Relaxed surfaces of Bi2Se3 (R-3m)

Miller indices refer to the conventional cell with roughly a = 4.1 Å, c = 28.6 Å. A slab's termination, or an adsorbate's site, needn't be the most stable one. Unless it was free, the lattice is the bulk crystal's, which may come from another functional.

A (01-15) slab (10 Bi and 15 Se atoms), relaxed in r2SCAN+rVV10:
25
Lattice="4.1437 0 0 2.0719 11.4652 0 0 0 27.1506" pbc="T T F"
Se 2.072 8.245 7.27
Se 2.072 3.896 7.441
Bi 4.144 6.48 7.407
Bi 4.144 1.781 7.649
Se 4.144 11.202 7.771
Se 4.144 6.296 10.18
Bi 2.072 4.356 10.287
Se 4.144 2.01 10.384
Bi 4.144 11.152 10.53
Se 2.072 9.209 10.79
Se 2.072 4.445 13.264
Se 2.072 0.233 13.575
Bi 4.144 2.551 13.569
Bi 2.072 9.381 13.582
Se 4.144 7.486 13.886
Se 4.144 2.722 16.36
Bi 2.072 0.779 16.621
Se 2.072 9.921 16.767
Bi 4.144 7.575 16.864
Se 2.072 5.635 16.97
Se 2.072 0.73 19.38
Bi 2.072 10.15 19.501
Bi 2.072 5.451 19.744
Se 4.144 8.036 19.71
Se 4.144 3.686 19.881

A (1 2 -3 11) slab (18 Bi and 27 Se atoms), relaxed in r2SCAN+rVV10:
45
Lattice="10.9633 0 0 -3.9155 10.9733 0 0 0 25.681" pbc="T T F"
Se 0.03 5.387 7.389
Bi -2.107 6.974 7.757
Se 6.317 9.068 7.974
Se 7.147 4.991 8.546
Bi 7.643 0.072 8.564
Se 5.469 1.65 8.77
Bi 4.86 6.945 8.822
Se 2.467 8.67 9.03
Se 3.179 4.286 9.713
Bi -0.089 10.682 9.655
Se 1.534 1.093 9.891
Bi 0.837 5.745 9.939
Se -1.538 7.817 10.277
Bi 7.133 9.887 10.609
Se -0.751 3.673 10.991
Se 8.592 0.403 11.107
Bi 7.855 5.215 11.234
Se 5.437 7.23 11.487
Bi 3.04 9.185 11.98
Se 6.28 3.154 12.136
Bi 3.914 4.691 12.297
Se 0.758 10.827 12.306
Se 1.566 6.67 12.841
Se 2.374 2.513 13.375
Bi -0.781 8.65 13.384
Se -3.147 10.186 13.545
Bi 0.092 4.155 13.701
Se 8.659 6.11 14.194
Bi 6.24 8.126 14.447
Se 9.419 1.964 14.574
Se 3.883 9.667 14.69
Bi 6.963 3.454 15.073
Se 4.67 5.523 15.404
Bi 2.295 7.595 15.742
Se 5.514 1.274 15.79
Bi 3.222 2.658 16.026
Se -0.047 9.055 15.968
Se 0.665 4.671 16.651
Se 1.579 0.718 16.911
Bi -1.727 6.396 16.86
Bi -0.595 2.295 17.117
Se 6.949 8.349 17.135
Se 7.779 4.272 17.707
Bi 5.239 6.367 17.924
Se 3.102 7.954 18.292

A (12-38) slab (18 Bi and 27 Se atoms), relaxed in r2SCAN+rVV10:
45
Lattice="10.9633 0 0 3.1324 10.4289 0 0 0 25.3598" pbc="T T F"
Se 11.072 5.913 7.346
Bi 8.848 7.409 7.595
Se 6.323 9.499 7.589
Bi 0.579 1.086 7.98
Se 9.356 2.662 8.035
Se 7.146 5.5 8.575
Bi 4.871 7.467 8.652
Se 13.431 9.189 8.67
Bi 7.747 0.807 9.098
Se 5.463 2.226 9.121
Se 3.168 4.927 9.803
Bi 11.801 6.419 9.899
Se 9.395 8.471 10.038
Bi 3.996 0.167 10.122
Se 1.54 1.679 10.469
Se 10.225 4.442 11.156
Bi 7.852 5.971 11.231
Se 5.455 8.028 11.272
Bi 3.054 10 11.568
Se 8.59 1.241 11.733
Se 6.266 4.013 12.346
Bi 3.918 5.579 12.337
Se 12.529 7.606 12.68
Se 4.697 0.771 13.014
Bi 10.177 9.634 13.023
Se 2.373 3.543 13.627
Bi 11.042 5.213 13.792
Se 8.64 7.185 14.087
Bi 6.244 9.242 14.129
Se 0.739 0.342 14.204
Se 9.424 3.105 14.89
Bi 6.967 4.617 15.237
Se 4.701 6.742 15.322
Bi 13.258 8.794 15.46
Se 10.927 10.286 15.557
Se 5.5 2.558 16.239
Bi 3.217 3.977 16.261
Se 11.628 6.024 16.69
Bi 9.225 7.746 16.708
Se 6.949 9.713 16.785
Se 1.607 2.122 17.324
Bi 10.385 3.698 17.379
Se 7.773 5.714 17.77
Bi 5.247 7.803 17.765
Se 3.023 9.3 18.014

A (0 1 -1 11) slab (12 Bi and 18 Se atoms), relaxed in r2SCAN+rVV10:
30
Lattice="4.1437 0 0 2.0719 16.3956 0 0 0 27.9069" pbc="T T F"
Se 4.144 3.702 7.287
Bi 2.072 5.653 7.972
Se 4.144 7.686 8.549
Se 2.072 0.716 9.357
Bi 2.072 10.112 9.493
Bi 4.144 2.594 9.796
Se 4.144 11.802 10.007
Se 2.072 4.839 10.587
Bi 4.144 7.05 11.366
Se 2.072 14.361 11.547
Se 2.072 8.902 11.997
Bi 4.144 16.276 12.116
Se 4.144 1.993 12.864
Se 4.144 11.479 13.742
Bi 2.072 4.166 13.774
Bi 2.072 13.341 14.132
Se 4.144 6.028 14.165
Se 4.144 15.514 15.043
Bi 4.144 1.231 15.791
Se 2.072 8.605 15.91
Se 2.072 3.146 16.36
Bi 4.144 10.457 16.541
Se 2.072 12.668 17.32
Se 4.144 5.705 17.9
Bi 4.144 14.913 18.111
Bi 2.072 7.395 18.414
Se 4.144 0.396 18.55
Se 4.144 9.821 19.358
Bi 2.072 11.854 19.935
Se 4.144 13.805 20.62

A (12-35) slab (18 Bi and 27 Se atoms), relaxed in r2SCAN+rVV10:
45
Lattice="10.0699 0 0 0.8526 10.9301 0 0 0 25.2239" pbc="T T F"
Se 9.232 4.729 7.341
Se 3.141 9.187 7.286
Se 5.254 0.277 7.53
Bi 1.366 7.157 7.454
Bi 6.963 2.348 7.564
Se 2.317 2.197 8.51
Se 9.356 8.593 8.465
Bi 0.739 0.023 8.6
Bi 7.455 6.318 8.653
Se 5.344 4.203 8.78
Bi 0.487 3.802 9.705
Se 8.284 1.687 9.842
Se 2.232 6.127 9.829
Bi 6.883 10.4 9.991
Se 5.232 8.18 10.131
Se 8.303 5.661 11.18
Bi 10.493 7.899 11.215
Se 2.253 10.053 11.158
Bi 6.075 3.424 11.357
Se 4.356 1.188 11.483
Se 1.399 3.044 12.525
Bi 6.163 7.368 12.544
Se 8.365 9.559 12.612
Bi 9.714 0.819 12.68
Se 4.408 5.143 12.698
Se 1.451 6.999 13.741
Bi 9.802 4.763 13.867
Bi 5.384 0.288 14.009
Se 7.574 2.527 14.044
Se 4.407 9.064 14.066
Se 0.575 0.008 15.093
Bi 9.847 8.717 15.233
Se 3.576 2.06 15.395
Se 7.593 6.5 15.382
Bi 5.32 4.385 15.518
Se 0.463 3.985 16.444
Bi 8.422 1.869 16.571
Bi 5.068 8.165 16.624
Se 3.49 5.99 16.714
Se 7.374 10.524 16.759
Bi 8.914 5.839 17.66
Se 10.623 7.91 17.694
Bi 4.441 1.03 17.77
Se 6.645 3.458 17.883
Se 3.518 9.93 17.938

A (02-21) slab (14 Bi and 21 Se atoms), relaxed in r2SCAN+rVV10:
35
Lattice="4.1437 0 0 -2.0719 19.5997 0 0 0 29.5559" pbc="T T F"
Se 2.072 3.996 7.551
Bi 0 2.403 8.29
Se 0 13.122 8.924
Se 2.072 0 9.429
Bi 2.072 11.646 9.889
Bi 2.072 17.8 10.521
Se 0 3.355 10.879
Se 0 9.384 11.249
Se 0 15.955 11.539
Bi 2.072 1.628 11.808
Bi 2.072 7.609 12.434
Se 2.072 12.87 12.382
Se 2.072 19.17 12.877
Bi 0 11.244 13.443
Se 0 5.972 13.542
Bi 0 17.016 14.018
Se 2.072 3.037 14.456
Se 2.072 9.252 14.778
Se 2.072 15.468 15.1
Bi 0 1.488 15.537
Se 0 12.533 16.014
Bi 0 7.26 16.113
Se 0 18.934 16.679
Bi 2.072 10.896 17.122
Se 2.072 5.635 17.174
Bi 2.072 16.877 17.748
Se 0 2.55 18.017
Se 0 9.121 18.307
Se 0 15.15 18.677
Bi 2.072 0.704 19.034
Bi 2.072 6.859 19.667
Se 2.072 18.505 20.127
Se 0 5.383 20.632
Bi 0 16.101 21.266
Se 2.072 14.508 22.005

A (1 2 -3 17) slab (20 Bi and 30 Se atoms), relaxed in r2SCAN+rVV10:
50
Lattice="10.9633 0 0 3.9155 12.44 0 0 0 24.8123" pbc="T T F"
Se 10.159 2.298 7.368
Se 9.684 6.838 7.527
Bi 10.743 9.3 7.601
Bi 8.001 3.768 8.002
Se 8.56 10.733 8.017
Se 6.332 1.573 8.394
Bi 7.005 8.523 8.411
Se 5.428 5.746 8.623
Se 4.721 9.871 9.019
Bi 3.882 3.192 9.124
Se 2.39 0.753 9.367
Bi 3.268 7.626 9.387
Se 1.55 4.819 9.788
Bi 11.032 2.135 9.892
Se 11.719 9.071 10.161
Bi 10.197 6.714 10.361
Se 8.566 4.081 10.64
Se 13.337 12.261 10.558
Bi 7.099 1.226 11.032
Se 7.813 8.198 11.031
Bi 6.215 5.903 11.413
Se 9.419 11.469 11.562
Se 4.661 3.2 11.722
Se 3.848 7.427 12.056
Bi 3.213 0.513 12.231
Bi 2.268 5.093 12.582
Se 5.549 10.619 12.756
Se 0.82 2.406 13.091
Se 10.941 6.577 13.25
Bi 14.145 12.142 13.4
Bi 9.346 4.379 13.78
Se 12.547 9.848 13.781
Se 7.879 1.525 14.172
Se 7.023 5.785 14.254
Bi 10.164 11.332 14.451
Se 8.642 8.974 14.651
Bi 5.413 3.47 14.92
Se 3.932 0.787 15.024
Se 3.091 4.852 15.446
Bi 6.129 10.419 15.425
Bi 1.599 2.413 15.688
Se 4.676 8.175 15.793
Se 3.97 12.299 16.189
Se 10.113 4.032 16.418
Bi 13.356 9.523 16.401
Bi 8.444 1.838 16.81
Se 11.8 7.312 16.795
Bi 9.617 8.746 17.212
Se 10.676 11.208 17.285
Se 6.286 3.308 17.444

A (1 2 -3 14) slab (20 Bi and 30 Se atoms), relaxed in r2SCAN+rVV10:
50
Lattice="10.9633 0 0 0 11.6509 0 0 0 25.644" pbc="T T F"
Bi 10.755 10.032 7.531
Se 9.765 7.544 7.637
Se 10.232 3.107 7.828
Se 8.538 11.439 7.85
Bi 8.005 4.535 8.34
Bi 7.028 9.234 8.344
Se 4.715 10.619 8.734
Se 5.41 6.502 8.779
Se 6.323 2.384 8.92
Bi 3.265 8.444 9.385
Bi 3.9 4.037 9.5
Se 2.383 1.61 9.922
Se 1.545 5.711 10.088
Se 0.785 9.986 10.095
Bi 0.092 3.059 10.377
Bi 10.212 7.655 10.484
Se 8.576 5.044 10.945
Se 7.794 9.158 10.997
Se 9.418 0.805 11.266
Bi 7.092 2.24 11.585
Bi 6.226 6.892 11.575
Se 4.643 4.243 12.103
Se 3.867 8.491 12.065
Se 5.506 0.078 12.257
Bi 3.208 1.603 12.812
Bi 2.273 6.225 12.832
Se 10.939 7.75 13.387
Se 0.839 3.584 13.541
Se 1.615 10.988 13.579
Bi 10.219 0.936 14.069
Bi 9.353 5.587 14.059
Se 7.027 7.023 14.378
Se 8.651 10.321 14.647
Se 7.869 2.784 14.699
Bi 6.233 0.172 15.16
Bi 5.39 4.769 15.267
Se 4.697 9.492 15.549
Se 3.937 2.116 15.556
Se 3.099 6.217 15.722
Bi 1.582 3.79 16.144
Bi 2.217 11.034 16.259
Se 10.122 5.444 16.724
Se 0.072 1.326 16.865
Se 0.767 8.859 16.91
Bi 8.44 3.292 17.304
Bi 9.417 10.244 17.3
Se 6.213 4.72 17.817
Se 7.907 8.039 17.794
Se 6.68 0.283 18.007
Bi 5.69 9.446 18.113

A (10-10) slab (20 Bi and 30 Se atoms), relaxed in r2SCAN+rVV10:
50
Lattice="4.1437 0 0 0 29.3448 0 0 0 30.0105" pbc="T T F"
Se 0 23.988 7.701
Bi 2.072 22.403 8.459
Se 2.072 3.591 8.681
Se 0 13.338 9.325
Bi 0 2.115 9.632
Se 0 20.022 9.65
Bi 2.072 11.904 10.349
Bi 2.072 18.239 10.776
Se 2.072 23.397 11.03
Se 2.072 29.274 11.136
Se 0 9.703 11.828
Se 0 16.407 11.815
Bi 0 21.688 11.997
Se 0 3.464 12.051
Bi 0 27.573 12.393
Se 2.072 13.261 12.769
Bi 2.072 8.006 13.118
Se 2.072 19.653 13.105
Bi 2.072 1.918 13.227
Se 2.072 26.009 13.614
Bi 0 11.694 13.915
Se 0 6.419 14.314
Bi 0 17.51 14.278
Se 0 23.144 14.627
Se 0 0.002 14.651
Se 2.072 9.78 15.36
Se 2.072 15.983 15.383
Se 2.072 3.362 15.697
Bi 2.072 21.617 15.732
Bi 2.072 27.432 16.095
Se 0 13.117 16.396
Bi 0 7.863 16.784
Bi 0 1.776 16.893
Se 0 19.473 16.906
Se 0 25.866 17.241
Bi 2.072 11.553 17.618
Se 2.072 6.318 17.959
Bi 2.072 17.438 18.014
Se 2.072 0.078 18.183
Se 2.072 22.72 18.195
Se 0 9.852 18.875
Se 0 15.73 18.981
Bi 0 20.887 19.235
Bi 0 27.222 19.661
Bi 2.072 7.667 20.378
Se 2.072 19.105 20.36
Se 2.072 25.789 20.685
Se 0 6.19 21.33
Bi 0 16.723 21.552
Se 2.072 15.138 22.309

A (10-10) slab (30 Bi and 45 Se atoms), relaxed in r2SCAN+rVV10:
75
Lattice="4.1437 0 0 0 29.3448 0 0 0 35.9915" pbc="T T F"
Se 0 23.468 7.536
Bi 2.072 21.945 8.412
Se 2.072 3.771 8.577
Bi 0 2.254 9.462
Se 0 13.583 9.59
Se 0 19.673 9.772
Bi 2.072 12.126 10.588
Se 2.072 29.34 10.837
Se 2.072 23.147 10.9
Bi 2.072 17.953 10.998
Se 0 3.477 11.943
Se 0 9.866 11.902
Bi 0 21.528 11.986
Bi 0 27.626 12.071
Se 0 16.258 12.19
Bi 2.072 1.866 13.034
Bi 2.072 8.108 13.122
Se 2.072 13.329 13.092
Se 2.072 19.551 13.237
Se 2.072 25.941 13.276
Bi 0 11.682 14.131
Se 0 6.403 14.272
Se 0 29.237 14.305
Se 0 23.071 14.524
Bi 0 17.629 14.556
Se 2.072 9.684 15.375
Se 2.072 3.447 15.55
Bi 2.072 27.341 15.645
Se 2.072 16.072 15.751
Bi 2.072 21.594 15.755
Bi 0 7.768 16.684
Se 0 13.221 16.694
Bi 0 1.977 16.79
Se 0 25.809 16.876
Se 0 19.618 16.951
Se 2.072 6.217 17.891
Bi 2.072 11.738 17.897
Se 2.072 0 17.996
Bi 2.072 17.607 18.094
Se 2.072 23.128 18.101
Se 0 9.726 19.04
Se 0 3.536 19.115
Bi 0 27.367 19.202
Se 0 16.124 19.298
Bi 0 21.577 19.307
Bi 2.072 7.751 20.237
Se 2.072 13.272 20.24
Bi 2.072 2.004 20.347
Se 2.072 25.898 20.442
Se 2.072 19.661 20.616
Bi 0 11.716 21.436
Se 0 6.274 21.467
Se 0 0.108 21.687
Se 0 22.942 21.719
Bi 0 17.663 21.861
Se 2.072 3.404 22.715
Se 2.072 9.794 22.754
Se 2.072 16.016 22.899
Bi 2.072 21.237 22.87
Bi 2.072 27.479 22.957
Se 0 13.087 23.802
Bi 0 1.719 23.921
Bi 0 7.817 24.005
Se 0 25.868 24.049
Se 0 19.479 24.089
Bi 2.072 11.392 24.994
Se 2.072 6.197 25.091
Se 2.072 0.004 25.155
Bi 2.072 17.219 25.403
Se 0 9.672 26.22
Se 0 15.761 26.401
Bi 0 27.091 26.529
Se 2.072 25.574 27.414
Bi 2.072 7.4 27.58
Se 0 5.877 28.455

A (01-11) slab (20 Bi and 30 Se atoms), relaxed in r2SCAN+rVV10:
50
Lattice="4.1437 0 0 -2.0719 29.5634 0 0 0 29.049" pbc="T T F"
Se 0 23.345 7.511
Bi 2.072 21.721 8.179
Se 0 12.966 8.367
Se 0 19.264 9.199
Bi 2.072 11.44 9.256
Se 0 2.984 9.576
Bi 2.072 17.418 10.206
Bi 2.072 1.436 10.422
Se 0 9.1 10.453
Se 2.072 22.553 10.809
Se 0 15.537 11.154
Bi 2.072 7.241 11.514
Se 2.072 28.627 11.576
Bi 0 20.783 11.653
Se 2.072 12.496 11.826
Se 0 5.529 12.492
Se 2.072 18.68 12.621
Bi 0 26.768 12.623
Bi 0 10.802 12.774
Se 2.072 2.454 13.007
Se 2.072 25.055 13.613
Bi 0 16.488 13.677
Bi 0 0.744 13.921
Se 2.072 8.724 13.96
Se 0 22.059 14.36
Se 2.072 14.89 14.689
Bi 0 6.642 15.128
Se 0 28.225 15.089
Se 0 11.895 15.436
Bi 2.072 20.462 15.372
Se 2.072 4.932 16.042
Bi 2.072 26.148 16.275
Bi 2.072 10.182 16.426
Se 0 18.27 16.428
Se 0 1.858 16.557
Se 0 24.454 17.223
Bi 2.072 16.166 17.396
Bi 2.072 0.146 17.535
Se 0 8.322 17.473
Se 2.072 21.413 17.895
Se 0 14.396 18.24
Bi 2.072 5.95 18.627
Se 2.072 27.849 18.596
Bi 0 19.532 18.843
Se 0 4.403 19.473
Bi 0 25.509 19.793
Se 2.072 17.685 19.85
Se 2.072 23.984 20.682
Bi 0 15.228 20.87
Se 2.072 13.604 21.538

A (21-37) slab (18 Bi and 27 Se atoms), relaxed in r2SCAN+rVV10 with the first 21 atoms held:
45
Lattice="10.9633 0 0 -5.4817 10.2808 0 0 0 28.6514" pbc="T T F"
Se 2.349 9.446 11.745
Bi 1.566 1.283 12.01
Se 6.265 3.039 12.392
Se 0 5.989 12.388
Bi 4.699 7.745 12.77
Se -1.566 9.863 13.035
Bi 8.614 1.701 13.3
Se 2.349 3.457 13.682
Se 7.048 6.407 13.678
Bi 0.783 8.163 14.061
Se 0 0 14.326
Bi 4.699 2.118 14.591
Se -1.566 3.874 14.973
Se 3.132 6.824 14.969
Bi -3.132 8.58 15.351
Se 7.048 0.418 15.616
Bi 0.783 2.536 15.881
Se 5.482 4.292 16.263
Se -0.783 7.242 16.259
Bi 3.915 8.998 16.642
Se 3.132 0.835 16.907
Se 0.018 1.574 7.339
Bi 2.161 0.204 8.275
Se 7.062 1.996 8.519
Bi 9.319 0.734 9.248
Se -0.774 8.69 9.214
Se 3.111 2.267 9.805
Se -4.595 9.133 10.262
Bi 5.567 0.899 10.495
Bi 1.689 7.025 10.457
Se -0.781 2.627 11.095
Se 3.934 5.724 11.131
Bi -2.21 7.724 11.331
Bi 7.691 2.557 17.321
Se 1.547 4.557 17.52
Se 6.263 7.654 17.557
Bi 3.793 3.256 18.194
Bi -0.086 9.382 18.156
Se 10.076 1.148 18.39
Se 2.371 8.013 18.847
Se 6.256 1.59 19.437
Bi -3.838 9.546 19.403
Se -1.58 8.285 20.133
Bi 3.321 10.077 20.377
Se 5.464 8.707 21.313

A (21-34) slab (18 Bi and 27 Se atoms), relaxed in r2SCAN+rVV10 with the first 17 atoms held:
45
Lattice="10.0699 0 0 1.7051 10.8299 0 0 0 28.1762" pbc="T T F"
Bi 3.015 5.867 11.958
Bi 9.612 8.792 12.217
Se 3.955 0.963 12.565
Se 0.853 3.829 12.754
Se 7.82 6.696 12.944
Bi 3.868 9.697 13.292
Bi 8.76 1.792 13.551
Se 4.808 4.792 13.899
Se 1.705 7.659 14.088
Se 8.672 10.526 14.277
Bi 3.015 2.696 14.626
Bi 9.612 5.621 14.884
Se 5.661 8.622 15.233
Se 0.853 0.659 15.422
Se 7.82 3.525 15.611
Bi 3.868 6.526 15.959
Bi 10.465 9.451 16.218
Se 4.189 7.262 7.357
Bi 2.372 5.39 8.092
Se 3.236 0.318 8.494
Se 10.164 3.172 8.773
Bi 3.369 9.058 9.151
Bi 7.924 0.95 9.716
Se 4.024 4.151 9.885
Se 11.059 6.897 9.885
Se 7.945 9.799 10.34
Bi 2.186 1.961 10.374
Bi 9.185 4.764 10.766
Se 4.841 7.955 11.248
Se 10 0.058 11.276
Se 7.088 2.806 11.557
Se 4.687 1.682 16.619
Se 1.775 4.43 16.9
Se 8.639 7.362 16.928
Bi 4.295 10.554 17.41
Bi 9.589 2.527 17.803
Se 5.535 5.519 17.836
Se 7.751 0.337 18.291
Se 2.421 8.42 18.292
Bi 3.851 3.538 18.46
Bi 10.112 6.26 19.025
Se 1.611 1.316 19.403
Se 8.539 4.17 19.683
Bi 11.108 9.928 20.084
Se 9.291 8.056 20.819

A (21-34) slab (26 Bi and 39 Se atoms), relaxed in r2SCAN+rVV10 with the first 17 atoms held:
65
Lattice="10.0699 0 0 1.7051 10.8299 0 0 0 33.5112" pbc="T T F"
Bi 3.015 2.696 14.626
Bi 9.612 5.621 14.884
Se 5.661 8.622 15.233
Se 0.853 0.659 15.422
Se 7.82 3.525 15.611
Bi 3.868 6.526 15.959
Bi 10.465 9.451 16.218
Se 4.808 1.621 16.566
Se 1.705 4.488 16.756
Se 8.672 7.355 16.945
Bi 4.72 10.355 17.293
Bi 9.612 2.45 17.552
Se 5.661 5.451 17.9
Se 2.558 8.317 18.089
Se 7.82 0.354 18.279
Bi 3.868 3.355 18.627
Bi 10.465 6.28 18.886
Se 4.178 7.288 7.393
Bi 2.352 5.412 8.105
Se 3.19 0.343 8.493
Se 10.138 3.143 8.754
Bi 3.351 9.084 9.18
Bi 7.923 0.918 9.776
Se 3.991 4.153 9.877
Se 11.043 6.906 9.91
Bi 2.126 1.988 10.374
Se 7.873 9.791 10.383
Bi 9.104 4.756 10.714
Se 4.875 7.988 11.265
Se 9.979 0.037 11.358
Se 7.057 2.785 11.559
Bi 3.019 5.943 11.962
Bi 9.458 8.731 12.267
Se 3.936 0.981 12.616
Se 0.762 3.877 12.666
Se 7.834 6.637 12.973
Bi 3.948 9.731 13.325
Bi 8.756 1.758 13.602
Se 4.799 4.784 13.894
Se 1.754 7.623 14.102
Se 8.653 10.503 14.331
Se 6.532 9.303 19.181
Se 1.656 1.353 19.41
Se 8.681 4.192 19.617
Bi 4.724 7.217 19.91
Bi 11.237 10.075 20.187
Se 5.647 2.339 20.538
Se 2.648 5.099 20.845
Se 9.544 7.995 20.895
Bi 4.022 0.245 21.244
Bi 10.462 3.033 21.55
Se 6.423 6.191 21.952
Se 8.605 0.988 22.246
Se 3.501 8.939 22.153
Bi 4.377 4.22 22.798
Bi 1.284 6.988 23.137
Se 7.312 10.015 23.128
Se 2.437 2.07 23.601
Se 9.49 4.823 23.634
Bi 5.557 8.058 23.735
Bi 1.764 10.722 24.331
Se 3.342 5.833 24.757
Se 10.29 8.633 25.018
Bi 1.058 3.564 25.406
Se 9.303 1.688 26.118
